Relaxed structures: Pm-3m SrTl(110) on R-3m NaErS2(10-14)

4 cells of SrTl(110) on 3 of NaErS2(10-14), with [001] along [20-2-1]; the film is strained by +2.9% and −1.4% in the plane and +0.2% along its normal. The learned potential PET-MAD placed the film on the substrate, for up to three pairs of terminations. DFT then relaxed up to 6 Å on each side of the interface, with the rest of the substrate held and the rest of the film rigid, and the same atoms of each slab alone.

The interface (21 Er, 21 Na, 42 S, 20 Sr and 20 Tl atoms), relaxed in r2SCAN+rVV10:
124
Lattice="0 7.9543 0 -11.7419 0 0 0 0 44.8" pbc="T T F"
S -9.782 6.401 6.556
S -5.868 6.401 6.556
S -1.954 6.401 6.556
Na -11.739 4.329 6.683
Na -7.825 4.329 6.683
Na -3.911 4.329 6.683
Er -7.827 0.222 6.85
Er -3.913 0.222 6.85
Er 0.001 0.222 6.85
S -9.784 2.152 6.763
S -5.87 2.152 6.763
S -1.956 2.152 6.763
S -7.828 0.381 9.495
S -3.914 0.381 9.495
S 0 0.381 9.495
Er -9.785 2.307 9.496
Er -5.871 2.307 9.496
Er -1.957 2.307 9.496
Na -9.786 6.241 9.488
Na -5.872 6.241 9.488
Na -1.958 6.241 9.488
S -7.829 4.182 9.588
S -3.915 4.182 9.588
S -0.001 4.182 9.588
Na -7.828 0.251 12.342
Na -3.914 0.251 12.342
Na 0 0.251 12.342
S -9.785 2.354 12.263
S -5.871 2.354 12.263
S -1.957 2.354 12.263
Er -7.828 4.228 12.342
Er -3.914 4.228 12.342
Er 0 4.228 12.342
S -9.785 6.102 12.422
S -5.871 6.102 12.422
S -1.957 6.102 12.422
Na -9.785 2.177 15.132
Na -5.871 2.177 15.132
Na -1.957 2.177 15.132
S -7.828 4.28 15.053
S -3.914 4.28 15.053
S 0 4.28 15.053
Er -9.785 6.154 15.132
Er -5.871 6.154 15.132
Er -1.957 6.154 15.132
S -7.828 0.073 15.211
S -3.914 0.073 15.211
S 0 0.073 15.211
S -9.785 6.206 17.842
S -5.871 6.206 17.842
S -1.957 6.206 17.842
Er -7.828 0.125 17.921
Er -3.914 0.125 17.921
Er 0 0.125 17.921
Na -7.828 4.103 17.921
Na -3.914 4.103 17.921
Na 0 4.103 17.921
S -9.785 1.999 18
S -5.871 1.999 18
S -1.957 1.999 18
S -7.8 0.193 20.636
S -0.001 0.196 20.595
S -3.906 0.19 20.673
Er -9.755 2.051 20.681
Er -1.969 2.057 20.737
S -0.002 3.932 20.677
Na -9.762 6.053 20.686
Er -5.849 2.071 20.774
S -7.8 3.933 20.788
Na -5.853 6.042 20.805
Na -1.963 6.048 20.756
S -3.898 3.935 20.932
Na -11.661 0.006 23.301
Er -11.656 4.065 23.264
S -9.803 2.138 23.35
Na -7.914 0.006 23.479
S -5.881 2.16 23.547
S -1.846 2.153 23.507
Er -7.911 4.072 23.463
S -9.817 5.9 23.5
Na -3.852 0.001 23.63
Er -3.839 4.08 23.684
S -1.821 5.867 23.701
S -5.905 5.848 23.755
Sr -0.893 2.012 26.533
Tl -9.331 3.551 26.549
Sr -0.372 5.975 26.468
Sr -6.161 2.006 26.56
Sr -6.529 5.968 26.672
Tl -9.369 0.274 26.764
Tl -3.514 4.281 26.914
Tl -3.473 7.659 26.892
Tl -6.492 0.114 29.432
Tl -0.685 4.083 29.417
Tl -0.622 7.907 29.35
Tl -6.46 3.906 29.456
Sr -9.376 5.976 29.538
Sr -9.49 2.036 29.623
Sr -3.51 2.009 29.608
Sr -3.623 5.991 29.74
Tl -9.39 0.028 32.452
Tl -3.519 0.028 32.452
Sr -6.455 2.016 32.452
Sr -0.584 2.016 32.452
Tl -9.39 4.005 32.452
Tl -3.519 4.005 32.452
Sr -6.455 5.994 32.452
Sr -0.584 5.994 32.452
Sr -9.393 2.015 35.271
Sr -3.522 2.015 35.271
Sr -9.393 5.993 35.271
Sr -3.522 5.993 35.271
Tl -6.456 0.026 35.387
Tl -0.585 0.026 35.387
Tl -6.456 4.003 35.387
Tl -0.585 4.003 35.387
Tl -9.389 0.024 38.099
Tl -3.518 0.024 38.099
Tl -9.389 4.002 38.099
Tl -3.518 4.002 38.099
Sr -6.454 2.01 38.212
Sr -0.583 2.01 38.212
Sr -6.454 5.987 38.212
Sr -0.583 5.987 38.212

The strained slab of Pm-3m SrTl(110) alone (20 Sr and 20 Tl atoms), relaxed in r2SCAN+rVV10:
40
Lattice="0 7.9543 0 -11.7419 0 0 0 0 25.6" pbc="T T F"
Sr -6.28 2.053 7.048
Sr -0.409 6.03 7.049
Sr -0.852 2.053 7.092
Sr -6.723 6.03 7.091
Tl -9.435 0.382 7.159
Tl -9.435 3.724 7.159
Tl -3.565 4.359 7.158
Tl -3.565 7.702 7.158
Tl -0.687 0.013 9.875
Tl -6.557 0.117 9.875
Tl -6.558 3.989 9.875
Tl -0.686 4.093 9.875
Sr -3.592 2.053 9.97
Sr -9.463 6.03 9.97
Sr -9.522 2.053 10.086
Sr -3.651 6.03 10.085
Tl -9.493 0.065 12.865
Tl -3.623 0.065 12.865
Sr -6.558 2.053 12.865
Sr -0.687 2.053 12.865
Tl -9.493 4.042 12.865
Tl -3.623 4.042 12.865
Sr -6.558 6.03 12.865
Sr -0.687 6.03 12.865
Sr -9.496 2.053 15.683
Sr -3.626 2.053 15.683
Sr -9.496 6.03 15.683
Sr -3.626 6.03 15.683
Tl -6.559 0.063 15.8
Tl -0.688 0.063 15.8
Tl -6.559 4.04 15.8
Tl -0.688 4.04 15.8
Tl -9.492 0.061 18.511
Tl -3.621 0.061 18.511
Tl -9.492 4.039 18.511
Tl -3.621 4.039 18.511
Sr -6.558 2.047 18.625
Sr -0.687 2.047 18.625
Sr -6.558 6.024 18.625
Sr -0.687 6.024 18.625
